Relaxed structures: Fm-3m Pt(111) on I4/mmm TiH2(101)

9 cells of Pt(111) on 7 of TiH2(101), with [1-10] along [31-3]; the film is strained by +1.2% and −3.9% in the plane and +1.9% along its normal. The learned potential PET-MAD placed the film on the substrate, for up to three pairs of terminations. DFT then relaxed up to 6 Å on each side of the interface, with the rest of the substrate held and the rest of the film rigid, and the same atoms of each slab alone.

The interface (H56Pt54Ti28), relaxed in r2SCAN+rVV10:
138
Lattice="-7.5591 2.7287 0 1.1665 -8.1862 0 0 0 35.84" pbc="T T F"
H -1.395 -6.643 6.766
H -5.881 -3.914 6.766
H -2.808 -3.914 6.766
H 0.265 -3.914 6.766
H -4.221 -1.185 6.766
H -1.148 -1.185 6.766
H -5.634 1.544 6.766
Ti -2.902 -5.726 7.55
Ti 0.171 -5.726 7.55
Ti -4.315 -2.997 7.55
Ti -1.242 -2.997 7.55
Ti -5.728 -0.268 7.55
Ti -2.655 -0.268 7.55
Ti -7.141 2.461 7.55
H 0.05 -7.522 8.142
H -4.436 -4.793 8.142
H -1.363 -4.793 8.142
H -5.849 -2.065 8.142
H -2.776 -2.065 8.142
H -7.262 0.664 8.142
H -4.189 0.664 8.142
H -2.967 -5.682 9.393
H 0.106 -5.682 9.393
H -4.38 -2.953 9.393
H -1.307 -2.953 9.393
H -5.793 -0.225 9.393
H -2.72 -0.225 9.393
H -7.207 2.504 9.393
Ti -0.014 -7.474 10.048
Ti -4.501 -4.746 10.048
Ti -1.428 -4.746 10.048
Ti -5.914 -2.017 10.048
Ti -2.841 -2.017 10.048
Ti 0.232 -2.017 10.048
Ti -4.254 0.712 10.048
H -1.547 -6.543 10.664
H -6.033 -3.814 10.664
H -2.96 -3.814 10.664
H 0.113 -3.814 10.664
H -4.373 -1.086 10.664
H -1.3 -1.086 10.664
H -5.787 1.643 10.664
H -0.087 -7.429 11.947
H -4.574 -4.691 11.949
H 0.163 -1.962 11.948
H -1.503 -4.697 11.956
H -5.991 -1.959 11.956
H -2.916 -1.975 11.959
H -4.317 0.762 11.959
Ti -1.609 -6.5 12.592
Ti -6.119 -3.752 12.57
Ti -3.045 -3.768 12.597
Ti 0.031 -3.749 12.584
Ti -4.451 -1.033 12.578
Ti -1.38 -1.04 12.575
Ti -5.854 1.701 12.57
H -0.058 -5.557 13.248
H -7.378 2.617 13.191
H -3.134 -5.583 13.257
H -4.556 -2.834 13.26
H -1.49 -2.836 13.259
H -5.958 -0.108 13.251
H -2.892 -0.119 13.269
H -1.645 -6.489 14.516
H 0.044 -3.758 14.502
H -6.132 -3.744 14.478
H -3.047 -3.739 14.524
H -4.455 -1.027 14.469
H -1.374 -1.04 14.49
H -5.851 1.729 14.471
Ti -7.373 2.638 15.145
Ti -0.1 -5.606 15.208
Ti -3.169 -5.512 15.23
Ti -1.419 -2.831 15.227
Ti -5.896 -0.058 15.241
Ti -4.629 -2.787 15.266
H -3.006 -1.985 15.318
H -6.126 -1.862 15.309
Ti -2.899 -0.196 15.282
H -4.349 0.847 15.291
H -0.184 -7.403 15.516
H -4.694 -4.606 15.521
H 0.112 -1.881 15.478
H -1.594 -4.631 15.684
Pt -4.497 -1.019 17.393
Pt -1.202 -7.319 17.537
Pt -1.549 -4.636 17.471
Pt -6.551 -2.874 17.49
Pt -1.959 -1.826 17.509
Pt -7.046 -0.142 17.525
Pt -4.953 1.669 17.476
Pt -4.044 -3.764 17.561
Pt -7.406 2.623 17.618
Pt 0.343 -7.053 19.92
Pt -2.191 -6.138 19.855
Pt -4.69 -5.244 19.915
Pt -0.033 -4.358 19.86
Pt -2.537 -3.41 19.871
Pt -5.054 -2.509 19.867
Pt -0.438 -1.613 19.915
Pt -2.96 -0.671 19.872
Pt -5.48 0.198 19.858
Pt -0.594 -5.811 22.202
Pt -3.106 -4.897 22.197
Pt -5.624 -3.987 22.208
Pt -0.974 -3.091 22.199
Pt -3.49 -2.163 22.194
Pt -6.016 -1.271 22.186
Pt -1.372 -0.353 22.209
Pt -3.896 0.564 22.19
Pt -6.409 1.459 22.204
Pt -1.156 -7.258 24.494
Pt -3.676 -6.348 24.494
Pt -6.195 -5.438 24.494
Pt -1.545 -4.529 24.494
Pt -4.064 -3.619 24.494
Pt -6.584 -2.71 24.494
Pt -1.934 -1.8 24.494
Pt -4.453 -0.89 24.494
Pt -6.973 0.019 24.494
Pt 0.392 -6.952 26.787
Pt -2.128 -6.043 26.787
Pt -4.648 -5.133 26.787
Pt 0.003 -4.223 26.787
Pt -2.517 -3.314 26.787
Pt -5.037 -2.404 26.787
Pt -0.386 -1.495 26.787
Pt -2.906 -0.585 26.787
Pt -5.425 0.325 26.787
Pt -0.583 -5.742 29.12
Pt -3.103 -4.832 29.12
Pt -5.623 -3.923 29.12
Pt -0.972 -3.013 29.12
Pt -3.492 -2.104 29.12
Pt -6.012 -1.194 29.12
Pt -1.361 -0.285 29.12
Pt -3.881 0.625 29.12
Pt -6.4 1.535 29.12

The strained slab of Fm-3m Pt(111) alone (Pt54), relaxed in r2SCAN+rVV10:
54
Lattice="-7.5591 2.7287 0 1.1665 -8.1862 0 0 0 25.6" pbc="T T F"
Pt -1.465 -4.899 7.048
Pt -3.985 -3.989 7.048
Pt -6.504 -3.08 7.048
Pt -1.854 -2.17 7.048
Pt -4.374 -1.261 7.048
Pt -6.893 -0.351 7.048
Pt -2.243 0.558 7.048
Pt -4.762 1.468 7.048
Pt -7.282 2.378 7.048
Pt 0.433 -7.197 9.374
Pt -2.087 -6.287 9.374
Pt -4.607 -5.377 9.374
Pt 0.044 -4.468 9.374
Pt -2.476 -3.558 9.374
Pt -4.995 -2.649 9.374
Pt -0.345 -1.739 9.374
Pt -2.865 -0.829 9.374
Pt -5.384 0.08 9.374
Pt -0.571 -5.903 11.659
Pt -3.09 -4.993 11.659
Pt -5.61 -4.084 11.659
Pt -0.96 -3.174 11.659
Pt -3.479 -2.264 11.659
Pt -5.999 -1.355 11.659
Pt -1.348 -0.445 11.659
Pt -3.868 0.464 11.659
Pt -6.388 1.374 11.659
Pt -1.589 -4.612 13.944
Pt -4.109 -3.702 13.944
Pt -6.629 -2.793 13.944
Pt -1.978 -1.883 13.944
Pt -4.498 -0.974 13.944
Pt -7.017 -0.064 13.944
Pt -2.367 0.845 13.944
Pt -4.887 1.755 13.944
Pt -7.406 2.665 13.944
Pt 0.347 -7.035 16.236
Pt -2.172 -6.126 16.236
Pt -4.692 -5.216 16.236
Pt -0.042 -4.307 16.236
Pt -2.561 -3.397 16.236
Pt -5.081 -2.488 16.236
Pt -0.43 -1.578 16.236
Pt -2.95 -0.668 16.236
Pt -5.47 0.241 16.236
Pt -0.628 -5.825 18.57
Pt -3.148 -4.916 18.57
Pt -5.667 -4.006 18.57
Pt -1.017 -3.096 18.57
Pt -3.536 -2.187 18.57
Pt -6.056 -1.277 18.57
Pt -1.406 -0.368 18.57
Pt -3.925 0.542 18.57
Pt -6.445 1.451 18.57
